Relaxed structures: Pnma Pt2Ge3(100) on I41/a NbO2(100)

4 cells of Pt2Ge3(100) on 1 of NbO2(100), with [001] along [001]; the film is strained by −0.4% and −3.5% in the plane and +2.1% along its normal. The learned potential PET-MAD placed the film on the substrate, for up to three pairs of terminations. DFT then relaxed up to 6 Å on each side of the interface, with the rest of the substrate held and the rest of the film rigid, and the same atoms of each slab alone.

The strained slab of Pnma Pt2Ge3(100) alone (48 Ge and 32 Pt atoms), relaxed in r2SCAN+rVV10:
80
Lattice="5.9858 0 0 0 13.6852 0 0 0 28.8" pbc="T T F"
Pt 2.517 4.448 6.594
Pt 2.517 11.291 6.594
Pt 2.457 1.02 6.73
Pt 2.458 7.863 6.73
Ge 0.193 4.446 7.158
Ge 0.193 11.289 7.158
Ge 0.215 1.023 7.563
Ge 0.214 7.865 7.563
Ge 3.366 2.768 8.042
Ge 3.367 6.121 8.047
Ge 3.365 9.611 8.042
Ge 3.367 12.964 8.047
Pt 5.574 2.938 9.105
Pt 5.575 5.952 9.108
Pt 5.574 9.78 9.105
Pt 5.575 12.794 9.108
Ge 1.899 2.752 10.072
Ge 1.899 6.138 10.075
Ge 1.899 9.595 10.072
Ge 1.899 12.98 10.075
Ge 4.765 1.024 10.642
Ge 4.765 7.866 10.642
Ge 4.697 4.444 10.878
Ge 4.697 11.286 10.878
Pt 2.512 1.025 11.803
Pt 2.512 7.867 11.803
Pt 2.477 4.444 11.86
Pt 2.477 11.287 11.86
Pt 0.168 2.733 12.051
Pt 0.168 6.154 12.051
Pt 0.168 9.576 12.051
Pt 0.168 12.997 12.051
Ge 3.936 2.735 13.131
Ge 3.936 6.156 13.131
Ge 3.936 9.578 13.131
Ge 3.936 12.999 13.131
Ge 0.761 1.011 13.8
Ge 0.761 4.432 13.8
Ge 0.761 7.854 13.8
Ge 0.761 11.275 13.8
Pt 3.077 1.032 14.785
Pt 3.077 4.453 14.785
Pt 3.077 7.875 14.785
Pt 3.077 11.296 14.785
Ge 5.306 1.046 15.835
Ge 5.306 4.467 15.835
Ge 5.306 7.888 15.835
Ge 5.306 11.31 15.835
Ge 2.314 2.754 16.41
Ge 2.314 6.176 16.41
Ge 2.314 9.597 16.41
Ge 2.314 13.018 16.41
Pt 0.08 2.753 17.442
Pt 0.08 6.174 17.442
Pt 0.08 9.596 17.442
Pt 0.08 13.017 17.442
Ge 3.745 2.751 18.454
Ge 3.745 6.172 18.454
Ge 3.745 9.593 18.454
Ge 3.745 13.015 18.454
Ge 0.946 1.043 19.145
Ge 0.946 4.465 19.145
Ge 0.946 7.886 19.145
Ge 0.946 11.307 19.145
Pt 3.155 1.042 20.223
Pt 3.155 4.463 20.223
Pt 3.155 7.884 20.223
Pt 3.155 11.306 20.223
Pt 5.475 2.751 20.352
Pt 5.475 6.172 20.352
Pt 5.475 9.593 20.352
Pt 5.475 13.015 20.352
Ge 1.774 2.756 21.511
Ge 1.774 6.178 21.511
Ge 1.774 9.599 21.511
Ge 1.774 13.02 21.511
Ge 4.853 1.043 22.167
Ge 4.853 4.465 22.167
Ge 4.853 7.886 22.167
Ge 4.853 11.307 22.167
